Relaxed point defects in CdBeSe2 (I-42d)

Each is one defect in a periodic cell, named by the atoms that it adds and removes. Nearby atoms may have rearranged, and its site needn't be the most stable one. Unless it was free, the lattice is the bulk crystal's, which may come from another functional.

Be in place of one Se atom (Be13Cd12Se23, charge -2), loosely relaxed in r2SCAN:
48
Lattice="2.8658 -8.5974 -5.4013 2.8658 8.5974 -5.4013 8.5974 -2.8658 5.4013" pbc="T T T"
Cd 5.9 0.101 -10.074
Cd 5.729 -2.847 -8.14
Se 4.376 1.129 -6.85
Se 7.182 -1.123 -6.766
Se 4.297 -4.557 -6.75
Be 5.691 -0.002 -5.452
Cd 2.9 2.76 -5.463
Be 5.709 5.635 -5.497
Cd 8.652 -2.811 -5.401
Be 5.672 -5.553 -5.19
Be 4.957 -7.246 -4.103
Se 6.807 1.418 -4.054
Se 4.603 4.246 -4.077
Se 12.443 -4.353 -4.024
Se 6.894 -4.152 -4
Se 4.587 -1.382 -4.017
Se 10.396 -1.401 -4.022
Cd 3.22 -5.768 -3.606
Be 5.773 -8.738 -2.904
Cd 8.517 -5.753 -2.652
Be 11.469 -2.862 -2.652
Cd 8.575 -0.009 -2.692
Be 5.684 2.836 -2.702
Be 5.693 -2.831 -2.65
Cd 2.794 0.006 -2.586
Be 11.459 2.887 -2.649
Cd 8.687 5.685 -2.603
Se 4.214 -4.069 -1.511
Se 7.134 -7.589 -1.375
Se 10.075 -9.745 -1.274
Se 9.962 -3.914 -1.341
Se 7.1 -1.71 -1.285
Se 10.011 1.743 -1.313
Se 4.214 1.834 -1.279
Se 7.133 3.921 -1.337
Se 1.352 -1.73 -1.235
Cd 5.677 -5.757 -0.104
Be 8.627 -8.573 -0.02
Cd 11.417 -5.664 -0.003
Be 8.543 -2.845 0.035
Be 8.534 2.814 0.023
Cd 5.575 0.031 0.083
Se 7.471 -4.347 1.324
Se 4.016 -1.673 1.339
Se 9.658 -7.12 1.357
Se 9.668 -1.421 1.377
Se 7.432 1.403 1.39
Be 8.554 -0.007 2.764

Be in place of one Se atom (Be13Cd12Se23, charge +3, atomic moments summing to 0.4 μB), relaxed in r2SCAN:
48
Lattice="2.8658 -8.5974 -5.4013 2.8658 8.5974 -5.4013 8.5974 -2.8658 5.4013" pbc="T T T"
Cd 5.78 -3.077 -8.142
Be 5.499 -0.105 -8.126
Be 8.912 -0.332 -7.849
Se 7.095 -1.045 -6.851
Se 4.261 -4.653 -6.707
Se 4.305 1.111 -6.724
Be 6.038 -5.37 -5.759
Cd 2.981 -8.365 -5.362
Cd 2.866 -2.776 -5.402
Cd 8.729 -3.002 -5.252
Be 5.759 0.043 -5.298
Se 4.655 -1.404 -4.06
Se 10.406 -1.388 -4.085
Se 6.9 1.454 -4.07
Se 4.73 4.28 -4.116
Se 6.809 -4.321 -4.046
Se 12.674 -4.222 -3.952
Cd 2.818 -5.693 -2.778
Cd 8.649 -5.756 -2.748
Be 5.717 -2.828 -2.721
Be 11.386 -2.839 -2.694
Cd 2.872 0.021 -2.722
Cd 8.617 -0.008 -2.7
Be 5.804 2.858 -2.744
Se 10.07 -9.63 -1.371
Se 7.186 -7.473 -1.368
Se 4.289 -3.984 -1.435
Se 10.005 -3.949 -1.395
Se 7.158 -1.755 -1.383
Se 4.359 1.789 -1.404
Se 10.064 1.817 -1.422
Se 7.228 4.012 -1.414
Se 1.424 -1.656 -1.293
Be 8.575 2.789 -0.163
Be 2.874 -2.838 -0.069
Be 8.59 -2.842 -0.059
Be 8.643 -8.536 -0.024
Cd 5.745 -5.673 -0.018
Cd 5.82 0.052 -0.014
Cd 11.371 0.159 0.092
Se 9.706 -7.095 1.323
Se 7.536 -4.272 1.295
Se 3.991 -1.385 1.284
Se 9.717 -1.433 1.304
Se 7.59 1.483 1.318
Cd 5.826 -2.816 2.642
Be 8.638 -0.012 2.637
Be 8.627 -5.631 2.688

Be in place of one Se atom (Be13Cd12Se23, charge -1, atomic moments summing to 0.5 μB), relaxed in r2SCAN:
48
Lattice="2.8658 -8.5974 -5.4013 2.8658 8.5974 -5.4013 8.5974 -2.8658 5.4013" pbc="T T T"
Cd 6.047 -0.03 -10.314
Cd 5.703 -2.812 -8.16
Be 8.507 -0.136 -8.192
Se 4.441 1.158 -6.958
Se 4.199 -4.43 -6.772
Se 7.127 -1.122 -6.73
Be 5.637 0.025 -5.47
Be 5.709 5.623 -5.46
Cd 8.613 -2.835 -5.402
Be 5.386 -5.323 -5.15
Be 5.096 -7.344 -4.403
Se 12.488 -4.311 -4.114
Se 10.377 -1.422 -4.069
Se 6.854 1.404 -4.091
Se 4.571 4.215 -4.065
Se 6.81 -4.101 -3.977
Se 4.542 -1.293 -3.975
Cd 3.481 -5.832 -3.444
Be 6.054 3.071 -3.01
Cd 8.513 -5.696 -2.676
Be 11.494 -2.853 -2.717
Cd 8.594 -0.047 -2.684
Be 11.489 2.763 -2.706
Be 5.665 -2.756 -2.611
Cd 8.721 5.686 -2.604
Cd 2.688 0.005 -2.543
Se 7.165 -7.583 -1.41
Se 4.256 -4.023 -1.422
Se 9.972 -3.871 -1.371
Se 10.124 -9.761 -1.264
Se 1.365 -1.888 -1.312
Se 7.089 -1.676 -1.254
Se 10.017 1.702 -1.337
Se 7.121 3.9 -1.33
Se 3.686 1.596 -0.671
Cd 5.771 -5.743 -0.133
Cd 11.518 -0.147 -0.127
Be 8.658 -8.6 -0.038
Be 8.56 -2.827 0.037
Be 8.579 2.787 0
Cd 11.341 -5.599 0.076
Cd 5.603 -0.038 0.218
Se 7.522 -4.365 1.334
Se 9.748 -7.247 1.377
Se 3.935 -1.669 1.444
Se 9.681 -1.383 1.367
Se 7.434 1.438 1.392
Be 8.542 0.02 2.759

Be in place of one Se atom (Be13Cd12Se23, charge -3, atomic moments summing to 0.5 μB), relaxed in r2SCAN:
48
Lattice="2.8658 -8.5974 -5.4013 2.8658 8.5974 -5.4013 8.5974 -2.8658 5.4013" pbc="T T T"
Cd 6.002 0.131 -10.187
Cd 5.718 -2.818 -8.167
Se 4.288 -4.553 -6.79
Se 4.342 1.091 -6.817
Se 7.169 -1.139 -6.735
Cd 2.903 2.772 -5.454
Cd 8.625 -2.844 -5.362
Be 5.679 -0.024 -5.437
Be 5.626 -5.649 -5.283
Be 4.983 -7.231 -4.109
Se 12.455 -4.326 -4.067
Se 6.834 1.418 -4.085
Se 4.615 4.267 -4.086
Se 6.841 -4.201 -4.022
Se 4.571 -1.384 -3.998
Se 10.394 -1.428 -4.009
Cd 3.277 -5.831 -3.436
Be 5.71 -8.649 -2.817
Cd 8.473 -5.773 -2.666
Cd 8.579 -0.013 -2.698
Be 5.736 2.852 -2.746
Be 11.46 2.853 -2.684
Be 11.464 -2.899 -2.65
Be 5.699 -2.827 -2.65
Cd 2.773 0.036 -2.532
Se 4.25 -3.992 -1.429
Se 4.281 1.866 -1.372
Se 7.154 3.951 -1.361
Se 10.07 -9.729 -1.289
Se 7.161 -7.599 -1.313
Se 9.958 -3.96 -1.335
Se 1.362 -1.789 -1.296
Se 7.105 -1.702 -1.282
Se 10.002 1.743 -1.315
Cd 5.697 -5.747 -0.133
Be 2.858 -2.919 -0.071
Be 8.648 -8.587 0.01
Cd 11.417 -5.72 0.042
Be 8.551 -2.853 0.029
Be 8.525 2.831 0.019
Cd 5.519 0.047 0.076
Se 7.475 -4.338 1.327
Se 9.665 -7.163 1.397
Se 3.967 -1.604 1.385
Se 9.659 -1.415 1.37
Se 7.41 1.41 1.364
Be 8.532 0.007 2.746
Cd 5.812 -2.866 2.759

Se in place of one Cd atom (Be24Cd23Se49, charge +2), relaxed in r2SCAN:
96
Lattice="-8.5974 -8.5974 -5.4013 8.5974 -8.5974 -5.4013 5.7316 -5.7316 10.8026" pbc="T T T"
Se 1.744 -15.745 -9.464
Cd -0.059 -14.275 -8.034
Se -4.336 -12.511 -6.753
Se 1.432 -18.29 -6.729
Se 1.445 -12.56 -6.737
Be 5.725 -11.496 -5.5
Be 0.007 -17.183 -5.375
Cd 2.89 -14.303 -5.367
Be -0.005 -11.461 -5.396
Se -8.574 -8.593 -5.399
Cd -2.837 -8.594 -5.388
Cd 2.853 -8.598 -5.398
Be -5.687 -11.472 -5.302
Se -1.094 -12.896 -4.055
Se 1.089 -10.03 -4.054
Se 6.862 -10.046 -4.06
Se -1.067 -7.159 -4.051
Se 4.633 -18.639 -4.032
Se 1.111 -15.75 -4.043
Se 4.689 -12.841 -4.044
Se -4.611 -10.025 -4.018
Se 4.627 -7.162 -4.032
Cd 2.879 -17.17 -2.695
Be 0.008 -14.32 -2.698
Be 5.757 -14.314 -2.705
Cd -2.836 -11.475 -2.671
Cd 2.86 -11.451 -2.7
Be -5.716 -8.663 -2.656
Be 0.008 -8.597 -2.696
Be 5.728 -8.531 -2.668
Cd -2.861 -5.757 -2.722
Cd 2.854 -5.734 -2.673
Cd 8.664 -11.516 -2.639
Se -1.418 -15.424 -1.352
Se 4.307 -15.391 -1.361
Se 1.441 -13.221 -1.354
Se 4.337 -9.701 -1.364
Se -1.422 -3.977 -1.377
Se 4.281 -21.159 -1.343
Se 7.169 -13.229 -1.333
Se -1.429 -9.678 -1.343
Se -4.322 -7.491 -1.347
Se 1.443 -7.517 -1.343
Se 7.162 -7.486 -1.326
Cd 0.027 -17.2 -0.025
Cd 5.731 -17.161 -0.011
Be 2.876 -14.306 -0.006
Be 8.602 -14.337 0.007
Cd -5.714 -11.474 -0.003
Cd 5.75 -11.452 0.032
Cd 0.016 -11.444 -0.012
Be -2.867 -8.605 0.002
Be 2.891 -8.598 -0.006
Cd 0.004 -5.755 -0.006
Cd 5.705 -5.705 0.018
Se 1.779 -15.759 1.338
Se -1.765 -12.895 1.334
Se 9.698 -12.89 1.347
Se 1.794 -10.029 1.34
Se -1.782 -7.16 1.339
Se 3.957 -18.596 1.364
Se 7.503 -15.76 1.354
Se 3.973 -12.89 1.353
Se 7.529 -10.022 1.372
Se 3.967 -7.17 1.354
Se 1.781 -4.32 1.352
Cd 11.42 -14.379 2.647
Cd 0.063 -14.256 2.63
Be 2.864 -17.157 2.722
Be 8.576 -17.205 2.687
Cd 5.744 -14.313 2.711
Be 2.891 -11.451 2.693
Be 8.609 -11.47 2.714
Be -2.802 -11.446 2.672
Cd 0.021 -8.576 2.66
Cd 5.74 -8.594 2.707
Be 2.878 -5.753 2.715
Se 10.015 -16.109 4.039
Se 10.085 -10.398 4.046
Se -1.433 -10.336 4.026
Se 4.306 -4.647 4.048
Se 4.31 -16.088 4.057
Se 1.461 -12.551 4.054
Se 7.178 -12.543 4.068
Se 4.31 -10.366 4.058
Se 1.434 -6.833 4.063
Be 0.017 -11.418 5.296
Be 5.743 -11.446 5.41
Cd 2.845 -8.625 5.393
Be 5.739 -5.738 5.388
Be 11.435 -11.44 5.494
Se 4.627 -7.166 6.738
Se 1.054 -10.078 6.757
Se 6.855 -10.001 6.77
Be 5.679 -8.602 8.068
Se 7.197 -7.467 9.465

One interstitial Be atom (Be25Cd24Se48, charge +2), relaxed in r2SCAN:
97
Lattice="-8.5974 -8.5974 -5.4013 8.5974 -8.5974 -5.4013 5.7316 -5.7316 10.8026" pbc="T T T"
Se 1.818 -15.722 -9.398
Cd 0.005 -14.285 -8.079
Se 1.481 -18.266 -6.687
Se -4.304 -12.564 -6.75
Se 1.457 -12.559 -6.726
Be 0.015 -17.185 -5.355
Cd -2.839 -14.315 -5.391
Cd 2.858 -14.333 -5.37
Be 0.01 -11.474 -5.396
Be 5.697 -11.493 -5.404
Be -5.685 -11.431 -5.433
Cd -2.834 -8.624 -5.407
Cd 2.86 -8.605 -5.382
Se 7.011 -10.128 -4.137
Se -4.64 -10.033 -4.054
Se -1.058 -7.172 -4.057
Se 4.694 -7.211 -4.061
Se 4.649 -18.631 -4.033
Se 1.105 -15.765 -4.018
Se -1.077 -12.903 -4.045
Se 4.661 -12.904 -4.038
Se 1.102 -10.052 -4.048
Cd -2.923 -5.868 -2.796
Cd 2.867 -17.21 -2.679
Be 0.011 -14.328 -2.686
Be 5.723 -14.342 -2.681
Cd -2.85 -11.471 -2.727
Cd 2.87 -11.475 -2.693
Be -5.714 -8.609 -2.687
Be 0.009 -8.635 -2.711
Cd 2.913 -5.746 -2.732
Be 5.751 -8.541 -2.623
Cd 8.59 -11.471 -2.375
Se 4.271 -21.12 -1.385
Se -1.442 -15.414 -1.359
Se -1.435 -9.698 -1.357
Se 4.352 -9.723 -1.356
Se 1.495 -7.556 -1.406
Se 4.297 -15.434 -1.334
Se 7.13 -13.288 -1.275
Se 1.444 -13.241 -1.34
Se -4.304 -7.52 -1.311
Se 7.203 -7.498 -1.335
Se -1.369 -3.972 -1.341
Cd 5.772 -22.706 -0.004
Be 2.872 -20.045 0.013
Cd -0.004 -17.181 -0.036
Cd 5.738 -17.19 0.021
Be 2.867 -14.336 0.012
Cd 0.006 -11.461 -0.026
Be -2.862 -8.628 0.01
Be 2.888 -8.63 -0.008
Cd -0.013 -5.97 -0.029
Be 0.045 -2.887 0.045
Be 8.6 -14.353 0.054
Cd 5.718 -11.482 0.077
Cd 11.481 -11.483 0.059
Se 1.57 -4.173 1.226
Se -1.788 -12.888 1.337
Se 1.79 -10.049 1.337
Se 3.94 -7.138 1.324
Se 3.958 -18.623 1.363
Se 1.756 -15.779 1.363
Se 7.522 -15.788 1.382
Se 3.952 -12.924 1.382
Se 9.691 -12.906 1.368
Se 7.514 -10.032 1.366
Se -1.789 -7.21 1.389
Cd 0.098 -14.177 2.586
Be 2.871 -17.196 2.72
Be 8.615 -17.2 2.741
Cd 5.747 -14.343 2.714
Cd 11.458 -14.342 2.705
Be 2.887 -11.462 2.71
Be 8.601 -11.468 2.722
Be -2.847 -11.446 2.71
Cd 0.011 -8.66 2.698
Cd 5.737 -8.582 2.683
Be 2.928 -5.879 2.822
Se 4.321 -10.362 4.039
Se 4.279 -4.628 4.031
Se 4.311 -16.117 4.056
Se 10.054 -16.105 4.077
Se 7.177 -12.569 4.062
Se 1.468 -12.539 4.096
Se -1.423 -10.378 4.085
Se 10.027 -10.378 4.068
Se 1.405 -6.846 4.051
Be 5.749 -11.457 5.383
Be 0.029 -11.442 5.427
Cd 2.879 -8.613 5.374
Be 5.731 -5.738 5.381
Se 6.855 -10.04 6.739
Se 4.627 -7.16 6.726
Se 1.136 -10.011 6.782
Be 5.743 -8.594 7.986
Se 7.123 -7.468 9.441

Se in place of one Be atom (Be23Cd24Se49, charge +2), relaxed in r2SCAN:
96
Lattice="-8.5974 -8.5974 -5.4013 8.5974 -8.5974 -5.4013 5.7316 -5.7316 10.8026" pbc="T T T"
Cd 0.108 -14.193 -8.248
Se 1.581 -18.478 -6.97
Se -4.325 -12.537 -6.776
Se 1.444 -12.527 -6.733
Cd 2.975 -14.245 -5.477
Be -0.012 -11.454 -5.39
Be 5.737 -11.464 -5.417
Cd 2.85 -8.641 -5.406
Cd -2.948 -14.228 -5.331
Se -4.612 -10.04 -4.074
Se 6.825 -10.014 -4.085
Se -6.813 -7.17 -4.088
Se 4.609 -7.154 -4.062
Se -1.092 -12.899 -4.039
Se 4.663 -12.865 -4.023
Se 1.077 -10.036 -4.041
Se -1.093 -7.169 -4.042
Se 1.291 -15.601 -3.836
Cd 8.505 -11.598 -2.847
Be 5.639 -8.66 -2.79
Be -5.635 -8.536 -2.794
Be 5.732 -14.34 -2.699
Cd 2.844 -11.46 -2.712
Cd -2.858 -11.448 -2.674
Be -0.005 -8.596 -2.695
Cd -2.848 -5.714 -2.724
Cd 2.835 -5.73 -2.693
Cd 2.995 -17.287 -2.57
Be -0.054 -14.242 -2.606
Se 7.023 -7.309 -1.568
Se 4.297 -21.146 -1.357
Se 4.298 -9.693 -1.353
Se -4.29 -7.501 -1.36
Se 1.435 -7.518 -1.353
Se -1.415 -15.416 -1.308
Se 4.31 -15.4 -1.319
Se 7.16 -13.255 -1.334
Se 1.431 -13.21 -1.312
Se -1.431 -9.684 -1.342
Se -1.431 -3.963 -1.346
Cd 5.625 -11.551 -0.063
Cd 5.762 -17.179 -0.004
Be -2.864 -14.329 0.026
Be 2.85 -14.337 0.024
Be 8.607 -14.343 0.01
Cd -0.017 -11.432 0.047
Be -2.853 -8.589 -0.002
Be 2.852 -8.602 -0.003
Se 8.594 -8.595 0.002
Cd -0.013 -5.762 -0.027
Be 2.852 -2.856 -0.017
Se 3.944 -18.599 1.323
Se -3.94 -10.039 1.336
Se 3.943 -7.162 1.345
Se 1.788 -4.326 1.314
Se 1.765 -15.764 1.357
Se 7.513 -15.756 1.36
Se -1.77 -12.9 1.362
Se 3.931 -12.921 1.386
Se 9.696 -12.903 1.364
Se 1.781 -10.019 1.36
Se -1.778 -7.166 1.357
Se 7.301 -10.181 1.574
Be 2.861 -17.183 2.703
Be 8.61 -17.182 2.701
Cd 5.725 -14.351 2.702
Cd -0.002 -14.33 2.709
Cd 11.482 -14.343 2.717
Be -2.851 -11.469 2.707
Be 2.848 -11.461 2.709
Cd 0.001 -8.593 2.703
Be 2.851 -5.735 2.708
Be 8.652 -11.552 2.789
Cd 5.595 -8.508 2.862
Se 1.426 -12.555 4.048
Se -1.429 -10.363 4.047
Se 4.323 -4.664 4.033
Se 4.294 -16.116 4.058
Se 10.038 -16.104 4.05
Se 7.146 -12.575 4.074
Se 4.261 -10.39 4.096
Se 10.022 -10.377 4.081
Se 1.432 -6.826 4.058
Cd -2.863 -14.322 5.353
Cd 2.889 -14.308 5.374
Be 5.722 -11.464 5.426
Be 11.474 -11.476 5.402
Be 0.011 -11.448 5.384
Cd 2.838 -8.589 5.44
Cd 8.592 -8.608 5.451
Cd 2.944 -2.968 5.474
Se 1.082 -10.035 6.763
Se 6.808 -10.031 6.76
Se 4.636 -7.165 6.755
Be 5.722 -8.597 8.107
Se 7.156 -7.505 9.448

One Cd vacancy (Be24Cd23Se48, charge -2), relaxed in r2SCAN:
95
Lattice="-8.5974 -8.5974 -5.4013 8.5974 -8.5974 -5.4013 5.7316 -5.7316 10.8026" pbc="T T T"
Cd 0.062 -14.454 -8.268
Se 1.434 -18.283 -6.783
Se -4.297 -12.561 -6.759
Se 1.4 -12.586 -6.806
Cd -2.845 -14.342 -5.453
Cd 2.856 -14.319 -5.437
Be 0.007 -11.479 -5.428
Be 5.744 -11.412 -5.35
Se 6.851 -9.915 -4.202
Se -6.853 -7.288 -4.206
Se 4.632 -18.631 -4.053
Se 1.091 -15.758 -4.066
Se -1.095 -12.9 -4.062
Se 4.627 -12.906 -4.053
Se -4.637 -10.043 -4.065
Se 1.098 -10.035 -4.066
Se -1.102 -7.167 -4.057
Se 4.641 -7.151 -4.068
Cd 8.537 -11.334 -2.856
Be 5.765 -8.654 -2.777
Be -5.761 -8.542 -2.774
Cd 2.867 -17.193 -2.711
Be -0.004 -14.332 -2.706
Be 5.732 -14.32 -2.689
Cd -2.876 -11.461 -2.717
Cd 2.868 -11.465 -2.704
Be 0 -8.601 -2.707
Cd -2.866 -5.723 -2.688
Cd 2.875 -5.729 -2.725
Se 7.206 -13.203 -1.396
Se -1.431 -9.699 -1.351
Se 4.297 -9.684 -1.365
Se -4.299 -7.508 -1.363
Se 1.432 -7.497 -1.357
Se 7.175 -7.517 -1.389
Se -1.433 -15.42 -1.343
Se 4.298 -15.426 -1.334
Se 1.422 -13.232 -1.345
Se -1.445 -3.958 -1.339
Se 4.414 -21.178 -1.206
Be 2.917 -20.071 -0.06
Be 2.816 -2.849 -0.058
Cd 0.009 -17.185 0.028
Cd 5.73 -17.217 0.008
Be -2.869 -14.324 0.025
Be 2.85 -14.333 0.015
Be 8.613 -14.299 -0.004
Cd -0.021 -11.482 0.032
Cd 5.747 -11.466 -0.046
Cd 11.437 -11.454 -0.002
Be -2.877 -8.598 -0.002
Be 2.868 -8.597 -0.009
Be 8.6 -8.601 -0.034
Cd 0.001 -5.709 0.005
Se 7.506 -15.749 1.333
Se 3.968 -12.886 1.339
Se 1.768 -10.025 1.346
Se 7.504 -10.033 1.335
Se 3.968 -7.154 1.338
Se 3.954 -18.629 1.36
Se 1.741 -15.722 1.394
Se -1.784 -12.9 1.384
Se 9.727 -12.92 1.39
Se -1.775 -7.165 1.354
Se 1.775 -4.29 1.362
Be 2.858 -17.194 2.69
Be 8.597 -17.195 2.697
Cd 5.734 -14.326 2.695
Be 2.862 -11.463 2.701
Be 8.612 -11.461 2.69
Cd -0.007 -8.599 2.719
Cd 5.738 -8.597 2.695
Be 2.866 -5.721 2.7
Cd 11.586 -14.261 2.848
Be -2.928 -11.489 2.769
Cd -0.13 -14.394 2.855
Se 4.295 -16.096 4.047
Se 10.033 -16.103 4.03
Se 1.424 -12.552 4.029
Se 7.167 -12.549 4.048
Se 10.024 -10.351 4.046
Se -1.423 -10.368 4.059
Se 4.292 -10.358 4.056
Se 1.446 -6.825 4.057
Se 4.3 -4.632 4.059
Cd 2.839 -14.324 5.388
Cd 8.623 -14.328 5.389
Be 5.732 -11.457 5.405
Cd 2.881 -8.576 5.446
Be -0.02 -11.514 5.452
Se 1.1 -10.028 6.75
Se 6.819 -10.027 6.759
Se 4.654 -7.155 6.784
Be 5.788 -8.566 8.175
Se 7.043 -7.476 9.604
